Relaxed point defects in ZrLu2N3 (P63/mmc)

Each is one defect in a periodic cell, named by the atoms that it adds and removes. Nearby atoms may have rearranged, and its site needn't be the most stable one. Unless it was free, the lattice is the bulk crystal's, which may come from another functional.

O in place of one N atom (Lu48N71OZr24), relaxed in r2SCAN:
144
Lattice="9.8492 0 0 0 11.3533 0 0 22.7066 16.4878" pbc="T T T"
O 0.003 0.002 0.002
N 3.268 0.001 0.001
N 6.584 0.001 0.001
N 1.634 2.822 0
N 4.927 2.838 0
N 8.22 2.822 0
N 0.002 5.677 0.001
N 3.282 5.677 0.001
N 6.571 5.677 0.001
N 1.633 8.534 0
N 4.927 8.517 0
N 8.22 8.534 0
Lu 1.646 4.736 1.381
Lu 4.926 4.729 1.382
Lu 8.207 4.736 1.381
Lu 0.002 7.57 1.375
Lu 3.288 7.565 1.375
Lu 6.565 7.565 1.376
Lu 1.671 10.391 1.409
Lu 4.926 10.407 1.381
Lu 8.182 10.391 1.409
Lu 3.285 13.247 1.377
Lu 6.568 13.247 1.377
Lu 0.002 13.278 1.405
N 0.002 3.776 2.738
N 3.284 3.783 2.746
N 6.568 3.783 2.746
N 1.644 6.624 2.742
N 4.926 6.626 2.741
N 8.209 6.624 2.742
N 0.002 9.469 2.735
N 3.28 9.465 2.737
N 6.574 9.465 2.737
N 1.635 12.296 2.732
N 4.926 12.301 2.743
N 8.218 12.296 2.732
Zr 1.641 8.502 4.125
Zr 4.926 8.508 4.122
Zr 8.211 8.502 4.125
Zr 0.002 11.35 4.123
Zr 3.287 11.352 4.127
Zr 6.565 11.352 4.127
Zr 1.647 14.185 4.127
Zr 4.926 14.183 4.123
Zr 8.205 14.185 4.127
Zr 0.002 17.024 4.122
Zr 3.285 17.026 4.122
Zr 6.568 17.026 4.122
N 0.002 9.461 5.492
N 3.285 9.461 5.493
N 6.568 9.462 5.492
N 1.644 12.302 5.496
N 4.926 12.301 5.5
N 8.209 12.302 5.496
N 0.002 15.137 5.494
N 3.284 15.137 5.497
N 6.568 15.137 5.497
N 1.643 17.979 5.499
N 4.926 17.98 5.498
N 8.209 17.979 5.499
Lu 1.643 10.407 6.865
Lu 4.926 10.407 6.866
Lu 8.209 10.407 6.865
Lu 0.001 13.246 6.87
Lu 3.285 13.246 6.872
Lu 6.568 13.246 6.872
Lu 1.643 16.084 6.866
Lu 4.926 16.084 6.866
Lu 8.209 16.084 6.866
Lu 0.002 18.922 6.871
Lu 3.285 18.923 6.87
Lu 6.567 18.923 6.87
N 0.001 11.354 8.244
N 3.284 11.354 8.244
N 6.568 11.354 8.244
N 1.643 14.192 8.246
N 4.926 14.193 8.246
N 8.21 14.192 8.246
N 0.002 17.031 8.244
N 3.285 17.031 8.244
N 6.568 17.031 8.244
N 1.643 19.87 8.245
N 4.926 19.87 8.245
N 8.209 19.87 8.245
Lu 0.002 15.14 9.622
Lu 3.285 15.14 9.623
Lu 6.568 15.139 9.623
Lu 1.643 17.978 9.618
Lu 4.926 17.977 9.619
Lu 8.209 17.978 9.618
Lu 0.001 20.816 9.623
Lu 3.285 20.816 9.621
Lu 6.567 20.816 9.621
Lu 1.643 23.654 9.619
Lu 4.926 23.655 9.618
Lu 8.209 23.654 9.62
N 1.643 16.086 10.994
N 4.926 16.084 10.995
N 8.21 16.086 10.994
N 0.002 18.922 10.992
N 3.285 18.921 10.989
N 6.568 18.921 10.989
N 1.643 21.763 10.996
N 4.926 21.764 10.992
N 8.209 21.763 10.996
N 0.002 24.599 10.994
N 3.285 24.598 10.993
N 6.568 24.599 10.993
Zr 0.002 17.041 12.367
Zr 3.285 17.039 12.367
Zr 6.568 17.039 12.367
Zr 1.647 19.874 12.362
Zr 4.926 19.874 12.366
Zr 8.205 19.874 12.362
Zr 0.002 22.716 12.367
Zr 3.287 22.713 12.362
Zr 6.565 22.713 12.362
Zr 4.926 25.549 12.367
Zr 1.641 25.555 12.363
Zr 8.211 25.556 12.364
N 4.926 21.764 13.743
N 1.644 27.441 13.744
N 4.927 27.438 13.745
N 8.209 27.441 13.744
N 3.285 30.275 13.746
N 6.568 30.275 13.746
N 1.635 21.768 13.754
N 8.218 21.768 13.754
N 0.002 24.589 13.758
N 3.279 24.594 13.755
N 6.574 24.594 13.755
N 0.002 30.283 13.753
Lu 0.002 20.784 15.08
Lu 3.285 20.815 15.108
Lu 6.568 20.816 15.108
Lu 1.67 23.671 15.085
Lu 4.926 23.654 15.113
Lu 8.182 23.671 15.084
Lu 0.002 26.493 15.11
Lu 3.288 26.497 15.109
Lu 6.565 26.497 15.109
Lu 1.646 29.326 15.113
Lu 4.926 29.333 15.112
Lu 8.207 29.326 15.113
